Relaxed point defects in MgB2O4 (P21/c)

Each is one defect in a periodic cell, named by the atoms that it adds and removes. Nearby atoms may have rearranged, and its site needn't be the most stable one. Unless it was free, the lattice is the bulk crystal's, which may come from another functional.

One interstitial O atom (B32Mg16O65, charge -1, atomic moments summing to 0.9 μB), loosely relaxed in r2SCAN:
113
Lattice="7.0238 -7.374 -0.029 -7.0238 -7.374 0.029 -6.295 0 -8.5535" pbc="T T T"
O -9.564 -7.062 -8.412
O -4.788 -10.559 -8.334
O -11.911 -7.918 -8.332
O -4.646 -7.873 -8.339
O -4.695 -3.224 -8.322
O -5.222 -12.903 -7.964
O -2.924 -4.856 -7.99
O -10.042 -4.687 -8.01
O -5.131 -5.523 -7.94
B -4.345 -11.762 -7.596
B -8.454 -6.899 -7.576
B -4.243 -4.436 -7.577
Mg -6.187 -2.014 -7.554
Mg -10.114 -8.868 -7.502
B -8.717 -4.373 -7.541
B -1.599 -4.402 -7.549
Mg -6.349 -9.052 -7.409
B -5.153 -14.217 -7.35
Mg -3.125 -9.137 -7.346
B -0.784 -6.918 -7.328
B -4.995 -6.823 -7.289
O 0.573 -7.191 -6.775
O -8.318 -5.612 -6.819
O -1.109 -5.569 -6.789
O -1.671 -10.591 -6.674
O -8.48 -8.039 -6.651
O -1.619 -7.937 -6.705
O -8.648 -10.618 -6.647
O -6.178 -7.158 -6.598
O -11.166 -6.992 -6.226
O -3.979 -6.984 -6.196
O -4.257 -11.568 -6.124
O -4.203 -4.196 -6.113
O -4.847 -9.255 -6.018
O -4.866 -1.881 -6.039
O -6.475 -3.658 -5.923
O -6.479 -11.046 -5.805
Mg -2.874 -12.812 -5.479
B -0.799 -10.568 -5.5
B -5.097 -3.247 -5.482
B -7.837 -10.592 -5.432
B -5.12 -10.614 -5.447
Mg -6.843 -5.74 -5.376
Mg -2.809 -5.466 -5.449
B -4.238 -8.12 -5.282
Mg 0.201 -5.693 -5.254
B -4.276 -0.752 -5.312
B -8.611 -8.199 -5.202
B -1.609 -8.183 -5.232
O -0.663 -9.254 -4.883
O -2.954 -1.23 -4.879
O -7.722 -9.286 -4.788
O -2.933 -8.646 -4.833
O -1.347 -11.602 -4.558
O -8.261 -6.96 -4.469
O -1.252 -6.951 -4.469
O -1.375 -4.239 -4.505
O -5.027 -7.813 -4.07
O 1.987 -7.8 -4.101
O -4.928 -10.541 -3.996
O -4.955 -3.16 -4.031
O -3.322 -13.51 -3.684
O -5.611 -5.495 -3.737
O 1.427 -5.511 -3.685
O -3.332 -6.134 -3.602
B -1.993 -14.033 -3.265
Mg -6.481 -9.087 -3.281
Mg 0.552 -9.071 -3.322
B -4.712 -6.582 -3.327
B 2.369 -6.584 -3.333
B -1.988 -6.643 -3.198
B -1.183 -11.517 -3.113
B -5.507 -4.19 -3.094
B 1.538 -4.192 -3.081
B -1.189 -4.149 -3.058
Mg -3.454 -1.902 -3.051
Mg -3.444 -9.244 -2.993
O 0.169 -11.109 -2.697
O 0.179 -3.731 -2.664
O -1.425 -12.884 -2.535
O -1.408 -5.506 -2.473
O -2.073 -10.577 -2.444
O -2.088 -3.204 -2.407
O -2.145 -0.431 -2.356
O -2.085 -7.777 -2.282
O -4.786 -6.834 -1.883
O 2.417 -6.846 -1.872
O 2.381 -4.153 -1.881
O -4.684 -4.142 -1.87
O 1.86 -9.188 -1.802
O -6.934 -7.569 -1.783
O 0.219 -7.574 -1.836
O -5.194 -9.19 -1.748
B -1.06 -7.933 -1.22
B -5.598 -7.842 -1.234
B 1.554 -7.836 -1.243
Mg -3.408 -5.605 -1.214
Mg 3.835 -5.563 -1.246
B -1.209 -0.542 -1.222
Mg -0.121 -12.748 -1.004
B -4.678 -10.347 -0.984
B -1.987 -10.314 -0.977
B 2.303 -10.328 -1.01
B -2.034 -2.928 -0.95
Mg -0.112 -5.365 -0.908
O -3.329 -9.882 -0.597
O 3.662 -9.854 -0.595
O -1.049 -9.255 -0.627
O -1.106 -1.85 -0.596
O -1.59 -11.542 -0.244
O 5.434 -6.861 -0.24
O -1.602 -4.144 -0.2
O -1.132 -6.948 -0.084

One interstitial Mg atom (B32Mg17O64, charge +2), loosely relaxed in r2SCAN:
113
Lattice="7.0238 -7.374 -0.029 -7.0238 -7.374 0.029 -6.295 0 -8.5535" pbc="T T T"
O -4.721 -10.592 -8.263
O -4.517 -7.847 -8.289
O -4.676 -3.219 -8.28
O -11.581 -7.883 -8.239
O -2.922 -4.931 -8.031
O -5.222 -12.911 -7.888
O -5.237 -5.527 -7.912
O -9.965 -4.876 -7.917
B -4.288 -11.85 -7.564
B -4.259 -4.473 -7.583
B -1.569 -4.442 -7.598
Mg -6.351 -9.435 -7.477
B -8.578 -4.449 -7.544
Mg -6.164 -2.007 -7.514
B -7.866 -6.95 -7.404
B -0.756 -6.909 -7.379
B -5.096 -14.25 -7.321
Mg -10.115 -9.218 -7.3
B -5.158 -6.863 -7.34
O -6.502 -7.379 -7.039
Mg -3.223 -9.665 -6.908
O 0.552 -7.345 -6.938
O -1.753 -7.885 -6.833
O -8.052 -5.591 -6.816
O -1.032 -5.573 -6.835
O -8.594 -10.608 -6.727
O -1.532 -10.636 -6.725
O -8.742 -7.887 -6.709
O -4.286 -14.27 -6.093
O -4.147 -11.475 -6.109
O -4.365 -6.899 -6.102
O -4.145 -4.176 -6.137
O -5.011 -9.245 -5.961
O -4.865 -1.871 -5.983
O -6.469 -11.12 -5.778
O -6.409 -3.686 -5.81
Mg -2.806 -12.892 -5.494
B -7.849 -10.591 -5.451
B -0.744 -10.58 -5.494
Mg -2.832 -5.499 -5.484
B -5.153 -10.632 -5.397
B -5.048 -3.258 -5.438
B -8.649 -8.166 -5.26
B -1.663 -8.166 -5.335
B -4.398 -8.093 -5.273
Mg -6.734 -5.702 -5.263
Mg 0.277 -5.742 -5.276
B -4.306 -0.727 -5.259
O -0.69 -9.214 -4.969
O -3.004 -8.66 -4.993
O -7.7 -9.242 -4.911
O -2.957 -1.214 -4.887
O -1.361 -11.569 -4.569
O -1.285 -6.929 -4.608
O -1.457 -4.175 -4.551
O -8.248 -6.934 -4.516
O -4.917 -10.572 -3.974
O -5.035 -7.845 -3.973
O 2.018 -7.841 -3.991
O -4.846 -3.214 -3.994
O -3.32 -6.173 -3.665
O -3.284 -13.497 -3.596
O 1.433 -5.556 -3.613
O -5.597 -5.529 -3.585
B -1.916 -14.029 -3.27
Mg -6.515 -9.089 -3.279
Mg 0.465 -9.041 -3.305
B -1.972 -6.657 -3.303
B 2.409 -6.606 -3.267
B -4.641 -6.599 -3.246
B -1.15 -11.514 -3.14
Mg -3.459 -9.246 -3.064
B -5.469 -4.178 -3.055
B 1.499 -4.195 -3.078
B -1.23 -4.14 -3.116
Mg -3.459 -1.961 -3.136
O 0.179 -11.039 -2.745
O 0.133 -3.715 -2.738
O -1.321 -12.888 -2.563
O -1.41 -5.516 -2.565
O -1.966 -7.868 -2.479
O -2.132 -10.652 -2.438
O -2.124 -3.204 -2.4
O -1.989 -0.469 -2.391
O -4.54 -6.876 -1.796
O 2.513 -6.894 -1.779
O -4.689 -4.127 -1.791
O 2.274 -4.138 -1.843
O -5.234 -9.18 -1.707
O 1.757 -9.171 -1.724
O -6.781 -7.412 -1.587
O 0.184 -7.368 -1.582
Mg -3.11 -12.536 -1.482
B -1.198 -7.874 -1.222
B 1.476 -7.814 -1.179
Mg -3.181 -5.549 -1.207
B -1.056 -0.519 -1.245
B -5.425 -7.821 -1.137
Mg -0.006 -12.724 -1.04
B -4.715 -10.316 -0.969
B -1.994 -10.283 -0.989
B 2.28 -10.312 -0.974
Mg -0.079 -5.343 -1.03
B -2 -2.915 -0.968
O -1.056 -9.217 -0.674
O -3.333 -9.875 -0.595
O -1.037 -1.839 -0.625
O 3.672 -9.776 -0.537
O -1.552 -11.527 -0.273
Mg 3.668 -7.761 -0.261
O -1.786 -6.889 -0.292
O 5.371 -6.862 -0.295
O -1.604 -4.155 -0.27

One interstitial B atom (B33Mg16O64, charge +3), loosely relaxed in r2SCAN:
113
Lattice="7.0238 -7.374 -0.029 -7.0238 -7.374 0.029 -6.295 0 -8.5535" pbc="T T T"
O -7.701 -4.104 -8.472
O -4.703 -10.616 -8.307
O -11.638 -7.882 -8.273
O -4.386 -7.699 -8.323
O -4.68 -3.162 -8.28
O -5.236 -12.915 -7.963
O -3.048 -4.914 -7.967
O -5.514 -5.379 -7.859
O -9.946 -4.926 -7.87
B -9.034 -3.831 -7.807
B -4.338 -11.867 -7.553
B -4.282 -4.356 -7.554
B -1.651 -4.415 -7.578
Mg -6.133 -1.852 -7.561
Mg -6.382 -9.64 -7.484
Mg -10.096 -9.105 -7.378
B -7.751 -7.032 -7.396
B -5.168 -6.968 -7.365
B -0.857 -6.891 -7.4
B -5.136 -14.229 -7.349
Mg -3.209 -9.016 -7.273
B -6.819 -4.704 -7.311
O -6.435 -7.615 -7.128
O 0.513 -7.273 -6.956
O -1.113 -5.535 -6.828
O -8.67 -10.576 -6.719
O -8.748 -7.809 -6.692
O -1.741 -7.834 -6.727
O -7.625 -5.686 -6.708
O -1.919 -10.517 -6.612
O -6.585 -3.595 -6.304
O -4.298 -14.285 -6.147
O -4.284 -11.617 -6.117
O -4.443 -6.872 -6.105
O -4.24 -4.172 -6.107
O -4.88 -9.263 -6.023
O -4.911 -1.863 -6.011
O -6.507 -11.037 -5.818
Mg -2.752 -12.844 -5.58
B -0.957 -10.539 -5.526
Mg -2.835 -5.496 -5.477
B -5.069 -3.2 -5.494
B -7.889 -10.562 -5.446
B -5.1 -10.627 -5.445
Mg 0.298 -5.728 -5.366
B -4.371 -8.115 -5.252
B -1.647 -8.125 -5.279
B -4.345 -0.713 -5.285
B -8.702 -8.157 -5.249
Mg -6.5 -6.349 -5.075
O -7.742 -9.215 -4.908
O -0.718 -9.244 -4.947
O -3.014 -8.515 -4.866
O -3.001 -1.234 -4.919
O -1.291 -11.567 -4.581
O -8.283 -6.954 -4.496
O -1.211 -6.915 -4.541
O -1.494 -4.14 -4.526
O -5.101 -3.174 -4.067
O -4.859 -10.549 -4.017
O -5.156 -7.784 -4.037
O 1.965 -7.822 -4.039
O -3.329 -13.519 -3.721
O 1.388 -5.507 -3.652
O -3.289 -6.173 -3.634
O -5.571 -5.526 -3.577
B 2.383 -6.58 -3.359
B -2.002 -14.016 -3.291
Mg 0.478 -9.067 -3.279
B -1.921 -6.657 -3.268
Mg -6.605 -9.051 -3.24
B -4.616 -6.581 -3.223
B 1.555 -4.126 -3.155
B -1.181 -11.52 -3.127
B -1.186 -4.144 -3.106
Mg -3.427 -1.932 -3.119
Mg -3.428 -9.238 -3.024
B -5.518 -4.2 -3.035
O 0.168 -3.671 -2.799
O -1.434 -12.883 -2.569
O 0.174 -11.123 -2.604
O -2.105 -10.598 -2.476
O -1.337 -5.508 -2.517
O -1.966 -7.848 -2.426
O -2.055 -0.46 -2.412
O -2.055 -3.221 -2.312
O 2.391 -6.773 -1.875
O -4.6 -4.137 -1.861
O -4.555 -6.918 -1.808
O 2.262 -4.163 -1.847
O -5.3 -9.185 -1.736
O 2.082 -9.175 -1.698
O 0.254 -7.591 -1.625
O -6.848 -7.376 -1.611
Mg 0.487 -5.566 -1.588
Mg 3.858 -5.523 -1.261
B -1.161 -7.938 -1.197
B -5.502 -7.821 -1.17
B 1.664 -7.84 -1.188
Mg -3.118 -5.727 -1.152
B -1.184 -0.443 -1.228
Mg -0.135 -12.735 -1.037
B 2.34 -10.408 -0.986
B -4.734 -10.306 -1
B -2.04 -10.311 -1.027
B -1.838 -2.863 -0.966
O -3.373 -9.839 -0.662
O -1.09 -9.277 -0.638
O -1.028 -1.782 -0.621
O -1.676 -11.551 -0.272
O 3.82 -10.159 -0.328
O -1.718 -6.932 -0.254
O 5.282 -6.843 -0.294

One interstitial B atom (B33Mg16O64, charge +2, atomic moments summing to 0.6 μB), relaxed in r2SCAN:
113
Lattice="7.0238 -7.374 -0.029 -7.0238 -7.374 0.029 -6.295 0 -8.5535" pbc="T T T"
O -4.745 -10.608 -8.303
O -11.634 -7.9 -8.274
O -4.408 -7.7 -8.33
O -4.688 -3.211 -8.286
O -5.229 -12.916 -7.963
O -3.011 -4.919 -7.961
O -9.962 -4.876 -7.899
B -8.976 -3.834 -7.907
O -5.447 -5.437 -7.696
B -4.337 -11.844 -7.555
B -1.614 -4.41 -7.593
Mg -6.165 -1.908 -7.601
Mg -6.354 -9.592 -7.485
B -4.242 -4.369 -7.527
B -5.139 -14.238 -7.361
Mg -10.11 -9.126 -7.356
B -7.755 -6.984 -7.379
B -0.84 -6.892 -7.415
Mg -3.183 -9.003 -7.315
B -5.118 -6.957 -7.324
O -6.427 -7.564 -7.049
O 0.516 -7.3 -6.981
O -7.758 -5.627 -6.782
O -1.071 -5.53 -6.847
O -8.639 -10.569 -6.741
O -1.772 -10.476 -6.74
O -8.743 -7.818 -6.724
O -1.741 -7.812 -6.724
B -6.505 -5.025 -6.58
O -4.3 -14.286 -6.164
O -6.506 -3.623 -6.16
O -4.251 -11.603 -6.11
O -4.321 -6.949 -6.101
O -4.16 -4.122 -6.097
O -4.851 -9.278 -6.013
O -4.931 -1.859 -6.024
O -6.485 -11.027 -5.86
Mg -2.719 -12.841 -5.614
B -7.859 -10.563 -5.478
B -0.931 -10.528 -5.55
Mg -2.812 -5.524 -5.508
B -5.066 -3.198 -5.472
B -5.098 -10.64 -5.434
B -8.704 -8.159 -5.272
B -1.627 -8.13 -5.282
Mg 0.292 -5.712 -5.347
B -4.354 -0.712 -5.308
B -4.307 -8.158 -5.249
O -0.676 -9.226 -4.978
O -3.001 -1.242 -4.958
O -7.728 -9.216 -4.92
Mg -6.43 -6.568 -4.944
O -2.97 -8.577 -4.847
O -1.386 -11.511 -4.61
O -1.425 -4.176 -4.573
O -8.295 -6.952 -4.526
O -1.215 -6.91 -4.543
O 1.972 -7.833 -4.056
O -4.947 -10.555 -3.992
O -5.122 -7.833 -4.018
O -5.038 -3.186 -4.045
O -3.325 -13.52 -3.758
O -3.311 -6.213 -3.683
O 1.406 -5.524 -3.687
O -5.577 -5.561 -3.508
B 2.38 -6.573 -3.359
B -2.01 -14 -3.313
Mg 0.484 -9.067 -3.284
B -1.949 -6.657 -3.282
B -1.201 -11.5 -3.159
Mg -6.584 -9.166 -3.229
B -4.602 -6.601 -3.203
B 1.519 -4.207 -3.097
B -1.231 -4.132 -3.14
Mg -3.497 -1.842 -3.128
Mg -3.453 -9.252 -3.008
B -5.515 -4.205 -3.036
O 0.159 -11.102 -2.672
O 0.133 -3.747 -2.708
O -1.434 -12.863 -2.598
O -2.097 -10.573 -2.472
O -1.462 -5.481 -2.541
O -2.106 -3.127 -2.475
O -1.956 -7.842 -2.43
O -2.047 -0.431 -2.439
O 2.466 -6.828 -1.909
O 2.311 -4.168 -1.852
O -4.514 -6.952 -1.795
O -4.643 -4.134 -1.837
O -5.301 -9.207 -1.721
O 1.944 -9.164 -1.725
O -6.831 -7.374 -1.612
O 0.242 -7.445 -1.603
Mg 3.839 -5.533 -1.271
B -1.187 -0.445 -1.252
B -1.135 -7.904 -1.214
B -5.495 -7.837 -1.164
B 1.63 -7.772 -1.208
Mg -3.157 -5.649 -1.153
Mg -0.121 -12.732 -1.061
Mg -0.113 -5.39 -1.075
B -1.911 -2.871 -1.077
B 2.306 -10.364 -0.987
B -4.718 -10.336 -0.998
B -2.025 -10.291 -1.028
O -1.065 -9.241 -0.651
O -1.063 -1.785 -0.684
O -3.362 -9.836 -0.643
O 3.724 -10.056 -0.407
O -1.649 -11.534 -0.29
O -1.665 -6.868 -0.265
O 5.286 -6.839 -0.308
O -1.57 -4.069 -0.286

O in place of one Mg atom (B32Mg15O65, charge +2), loosely relaxed in r2SCAN:
112
Lattice="7.0238 -7.374 -0.029 -7.0238 -7.374 0.029 -6.295 0 -8.5535" pbc="T T T"
O -4.694 -10.573 -8.264
O -4.493 -7.834 -8.3
O -4.678 -3.214 -8.275
O -11.58 -7.889 -8.238
O -2.946 -4.89 -7.974
O -5.214 -12.897 -7.91
O -5.238 -5.512 -7.924
O -9.961 -4.852 -7.937
Mg -6.107 -1.866 -7.664
B -4.267 -4.457 -7.611
B -8.62 -4.379 -7.586
B -1.589 -4.392 -7.588
B -4.287 -11.81 -7.542
Mg -6.26 -9.433 -7.508
Mg -10.051 -9.111 -7.403
Mg -3.147 -9.094 -7.413
B -7.843 -6.951 -7.404
B -5.143 -6.883 -7.389
B -0.828 -6.891 -7.418
B -5.125 -14.223 -7.333
O -6.493 -7.399 -7.122
O 0.53 -7.328 -6.999
O -1.547 -10.544 -6.753
O -8.135 -5.545 -6.833
O -1.036 -5.531 -6.848
O -8.661 -10.567 -6.713
O -8.749 -7.844 -6.708
O -1.753 -7.816 -6.749
O -4.318 -14.298 -6.11
O -4.182 -11.55 -6.098
O -4.325 -6.911 -6.127
O -4.214 -4.209 -6.111
O -4.891 -9.241 -6.001
O -4.928 -1.944 -5.969
O -6.47 -11.009 -5.852
O -6.507 -5.037 -5.838
Mg -2.824 -12.941 -5.484
B -7.849 -10.535 -5.472
Mg -2.776 -5.549 -5.531
B -5.096 -10.61 -5.432
B -1.277 -10.43 -5.4
B -4.35 -8.115 -5.264
B -1.661 -8.085 -5.314
Mg 0.266 -5.637 -5.312
B -4.646 -3.165 -5.349
B -8.685 -8.127 -5.25
O -6.171 -5.958 -5.176
B -4.359 -0.711 -5.243
O -0.731 -9.232 -4.957
O -7.74 -9.198 -4.902
O -2.971 -8.578 -4.912
O -3.02 -1.239 -4.901
O -1.555 -11.474 -4.581
O -8.378 -6.89 -4.552
O -1.235 -6.886 -4.575
O -1.407 -4.172 -4.574
O -4.913 -10.555 -3.993
O -5.017 -7.859 -3.968
O 1.938 -7.84 -4.022
O -4.801 -3.275 -4.005
O -3.316 -6.165 -3.668
O 1.395 -5.523 -3.65
O -3.343 -13.501 -3.626
O -5.623 -5.594 -3.355
B -1.959 -13.985 -3.294
Mg -6.573 -9.054 -3.262
B -1.947 -6.631 -3.285
B 2.35 -6.583 -3.292
Mg 0.324 -8.955 -3.205
B -4.597 -6.661 -3.217
B -1.21 -11.477 -3.134
B 1.518 -4.179 -3.092
B -1.218 -4.107 -3.13
Mg -3.479 -9.234 -3.03
B -5.502 -4.175 -3.021
Mg -3.459 -1.768 -2.953
O 0.169 -11.009 -2.875
O 0.147 -3.699 -2.724
O -1.379 -12.831 -2.582
O -1.423 -5.482 -2.558
O -1.94 -7.843 -2.466
O -2.114 -3.176 -2.45
O -2.082 -10.545 -2.45
O -1.965 -0.426 -2.438
O 2.452 -6.889 -1.857
O -4.497 -6.94 -1.782
O 2.313 -4.158 -1.847
O -4.727 -4.142 -1.787
O -5.294 -9.195 -1.701
O 1.733 -9.181 -1.741
O 0.193 -7.369 -1.552
O -6.808 -7.378 -1.535
Mg 3.822 -5.551 -1.278
B -1.18 -7.856 -1.195
B 1.556 -7.805 -1.174
Mg -3.178 -5.529 -1.224
B -1.165 -0.477 -1.215
B -5.464 -7.83 -1.138
Mg -0.063 -5.335 -1.076
Mg -0.129 -12.779 -0.985
B -4.712 -10.33 -0.994
B -2.006 -10.272 -1.007
B 2.293 -10.309 -0.993
B -2.012 -2.888 -1.008
O -1.067 -1.816 -0.651
O -3.353 -9.836 -0.642
O 3.67 -9.827 -0.646
O -1.067 -9.202 -0.643
O -1.597 -11.499 -0.269
O -1.801 -6.863 -0.284
O 5.295 -6.835 -0.304
O -1.588 -4.121 -0.265

O in place of one Mg atom (B32Mg15O65, charge -2), loosely relaxed in r2SCAN:
112
Lattice="7.0238 -7.374 -0.029 -7.0238 -7.374 0.029 -6.295 0 -8.5535" pbc="T T T"
O -4.695 -10.575 -8.299
O -4.445 -7.844 -8.278
O -4.713 -3.206 -8.295
O -11.532 -7.855 -8.241
O -9.991 -4.883 -7.972
O -2.97 -4.884 -7.959
O -5.247 -12.885 -7.945
O -5.233 -5.524 -7.893
B -4.284 -11.826 -7.584
B -4.309 -4.448 -7.55
B -1.613 -4.425 -7.585
Mg -6.206 -9.377 -7.529
B -8.622 -4.45 -7.541
Mg -6.258 -2.03 -7.495
B -5.117 -14.226 -7.364
B -7.839 -6.913 -7.354
B -0.836 -6.923 -7.424
Mg -10.175 -9.198 -7.335
Mg -3.088 -9.173 -7.31
B -5.141 -6.866 -7.316
O -6.481 -7.425 -7.143
O 0.536 -7.325 -7.047
O -8.105 -5.586 -6.831
O -1.058 -5.563 -6.849
O -8.646 -10.606 -6.724
O -1.667 -10.627 -6.721
O -8.771 -7.903 -6.721
O -1.678 -7.886 -6.746
O -4.338 -14.245 -6.112
O -4.204 -11.553 -6.137
O -4.291 -6.915 -6.106
O -4.209 -4.129 -6.116
O -4.894 -9.233 -5.979
O -6.481 -3.537 -5.997
O -4.908 -1.831 -6.037
O -6.464 -11.027 -5.826
Mg -2.724 -12.807 -5.505
B -7.863 -10.581 -5.479
B -0.783 -10.601 -5.52
Mg -2.904 -5.478 -5.462
B -5.173 -3.233 -5.473
B -5.076 -10.61 -5.435
B -8.765 -8.231 -5.308
B -1.591 -8.164 -5.292
B -4.287 -8.084 -5.259
Mg 0.276 -5.684 -5.331
B -4.394 -0.708 -5.285
O -7.821 -9.26 -4.922
O -0.67 -9.231 -4.928
O -2.922 -8.614 -4.943
O -3.057 -1.236 -4.89
O -1.409 -11.518 -4.55
O -1.175 -6.921 -4.571
O -1.419 -4.208 -4.578
O -8.447 -6.97 -4.53
O -7.011 -7.023 -4.285
O -4.821 -10.58 -4.015
O 1.899 -7.809 -4.042
O -5.009 -3.135 -4.017
O -4.841 -7.861 -3.92
O -3.378 -13.538 -3.689
O 1.379 -5.496 -3.656
O -3.183 -6.14 -3.592
O -5.377 -5.492 -3.578
Mg -6.596 -8.777 -3.37
Mg 0.48 -9.137 -3.295
B -1.845 -6.643 -3.279
B 2.312 -6.578 -3.311
B -2.069 -14.023 -3.241
B -4.553 -6.569 -3.234
B -1.197 -11.531 -3.143
Mg -3.441 -9.233 -3.081
B -5.45 -4.224 -3.064
B -1.149 -4.106 -3.139
B 1.515 -4.133 -3.118
Mg -3.493 -1.912 -3.053
O 0.175 -3.572 -2.854
O 0.166 -11.184 -2.651
O -1.491 -12.891 -2.551
O -1.258 -5.488 -2.557
O -1.896 -7.855 -2.455
O -2.087 -10.57 -2.444
O -2.096 -3.215 -2.442
O -2.005 -0.474 -2.425
O 2.438 -6.85 -1.862
O 2.291 -4.133 -1.859
O -4.532 -6.877 -1.769
O -4.617 -4.087 -1.834
O -5.293 -9.16 -1.717
O 1.783 -9.161 -1.743
O -6.833 -7.355 -1.463
O 0.212 -7.398 -1.49
B -1.162 -7.885 -1.181
Mg -3.175 -5.535 -1.24
Mg 3.794 -5.53 -1.233
B -1.178 -0.491 -1.186
Mg -0.084 -12.721 -1.088
B -5.451 -7.803 -1.123
B 1.583 -7.799 -1.144
B -4.747 -10.308 -0.997
B -2.026 -10.292 -1.002
B 2.341 -10.303 -1.005
B -2.006 -2.91 -0.992
Mg -0.152 -5.45 -0.898
O -3.367 -9.846 -0.62
O 3.692 -9.826 -0.614
O -1.073 -9.235 -0.625
O -1.058 -1.838 -0.636
O -1.625 -11.539 -0.28
O -1.789 -6.876 -0.285
O 5.222 -6.877 -0.3
O -1.604 -4.149 -0.269

O in place of one Mg atom (B32Mg15O65, charge -4), loosely relaxed in r2SCAN:
112
Lattice="7.0238 -7.374 -0.029 -7.0238 -7.374 0.029 -6.295 0 -8.5535" pbc="T T T"
O -4.724 -10.598 -8.333
O -4.706 -3.19 -8.303
O -11.452 -7.823 -8.194
O -4.373 -7.835 -8.241
O -10.011 -4.904 -8.063
O -2.957 -4.842 -8.002
O -5.257 -12.88 -7.915
O -5.202 -5.517 -7.856
B -4.282 -11.843 -7.614
B -8.654 -4.484 -7.609
B -4.266 -4.431 -7.561
B -1.606 -4.444 -7.588
Mg -6.222 -9.412 -7.472
Mg -6.303 -2 -7.538
Mg -3.037 -9.166 -7.368
B -7.865 -6.926 -7.388
B -0.876 -6.91 -7.439
B -5.129 -14.227 -7.342
Mg -10.148 -9.209 -7.315
B -5.102 -6.869 -7.297
O -6.468 -7.419 -7.144
O 0.522 -7.34 -7.079
O -8.117 -5.592 -6.89
O -0.996 -5.552 -6.913
O -8.602 -10.591 -6.756
O -1.672 -10.643 -6.784
O -8.757 -7.906 -6.772
O -1.664 -7.889 -6.725
O -4.159 -11.561 -6.168
O -4.365 -14.228 -6.072
O -4.283 -6.899 -6.069
O -4.184 -4.036 -6.142
O -4.777 -9.245 -6.037
O -6.488 -3.575 -6.028
O -5.001 -1.787 -6.041
O -6.418 -10.975 -5.855
B -0.798 -10.62 -5.565
Mg -2.744 -12.85 -5.475
B -5 -10.602 -5.464
B -7.851 -10.538 -5.499
B -5.206 -3.165 -5.522
B -1.526 -8.151 -5.297
B -8.753 -8.125 -5.311
B -4.201 -8.099 -5.252
Mg 0.218 -5.611 -5.34
B -4.397 -0.707 -5.283
O -0.633 -9.27 -4.975
O -7.772 -9.193 -4.963
O -3.06 -1.319 -4.988
O -2.843 -8.594 -4.919
Mg -3.506 -5.392 -4.945
O -8.608 -6.89 -4.655
O -1.43 -11.517 -4.586
O -1.006 -6.975 -4.565
O -1.383 -4.184 -4.606
O -5.021 -3.086 -4.06
O -4.748 -10.576 -4.046
O -4.755 -7.928 -3.955
O 1.959 -7.819 -4.002
O -5.215 -5.408 -3.836
O 1.416 -5.468 -3.701
O -3.393 -13.46 -3.604
Mg -6.488 -8.969 -3.44
B -1.992 -14.041 -3.322
Mg 0.407 -9.057 -3.292
O -6.746 -7.104 -3.303
B -5.477 -6.748 -3.28
B -1.633 -6.614 -3.266
B 2.333 -6.551 -3.297
O -2.928 -6.162 -3.331
B -1.21 -11.547 -3.174
B -5.452 -4.19 -3.166
B -1.058 -4.123 -3.167
B 1.563 -4.12 -3.151
Mg -3.454 -1.874 -3.082
Mg -3.345 -9.093 -3.044
O 0.232 -3.502 -2.946
O 0.182 -11.231 -2.738
O -1.493 -12.87 -2.56
O -0.917 -5.484 -2.607
O -2.05 -10.542 -2.467
O -1.623 -7.944 -2.499
O -2.089 -3.287 -2.485
O -2.016 -0.486 -2.448
O -4.671 -4.089 -1.902
O 2.295 -4.099 -1.874
O -4.908 -6.773 -1.805
O 2.417 -6.839 -1.839
O 1.738 -9.156 -1.745
O -5.364 -9.124 -1.671
Mg -3.356 -5.653 -1.42
O 0.256 -7.373 -1.318
Mg 3.817 -5.538 -1.293
B -1.09 -7.921 -1.154
Mg -0.017 -12.753 -1.146
B 1.611 -7.792 -1.102
B -1.287 -0.516 -1.129
B -4.759 -10.275 -1.012
B -2.006 -10.308 -1.016
B 2.296 -10.319 -1.046
B -5.593 -7.786 -1.04
O -6.986 -7.367 -0.997
B -2.038 -2.979 -1.041
Mg -0.183 -5.483 -0.805
O 3.654 -9.873 -0.683
O -3.358 -9.801 -0.67
O -1.039 -9.27 -0.594
O -1.144 -1.909 -0.649
O -1.631 -11.556 -0.319
O 4.986 -6.968 -0.276
O -1.821 -6.919 -0.334
O -1.623 -4.193 -0.313
